Relaxed crystal structures

Li4UO5 (I4/m), relaxed in r2SCAN+U:
{"group": "I4/m", "cell": {"a": 6.692, "c": 4.444}, "sites": [["U", "2a", 0, 0, 0], ["O", "2b", 0, 0, 0.5], ["O", "8h", 0.2888, 0.0866, 0], ["Li", "8h", 0.1852, 0.4195, 0]]}

Li3UO4 (Pm-3m), relaxed in r2SCAN+U:
{"group": "Pm-3m", "cell": {"a": 4.321}, "sites": [["U", "1a", 0, 0, 0], ["Li", "3c", 0, 0.5, 0.5], ["O", "3d", 0.5, 0, 0], ["O", "1b", 0.5, 0.5, 0.5]]}

Ni3UO6 (R3), relaxed in r2SCAN+U:
{"group": "R3", "cell": {"a": 5.201, "c": 14.262}, "sites": [["U", "3a", 0, 0, 0.158], ["Ni", "3a", 0, 0, 0.357], ["Ni", "3a", 0, 0, 0.6568], ["Ni", "3a", 0, 0, 0.8535], ["O", "9b", 0.3066, -0.0003, 0.2544], ["O", "9b", 0.6982, 0.0056, 0.7546]]}
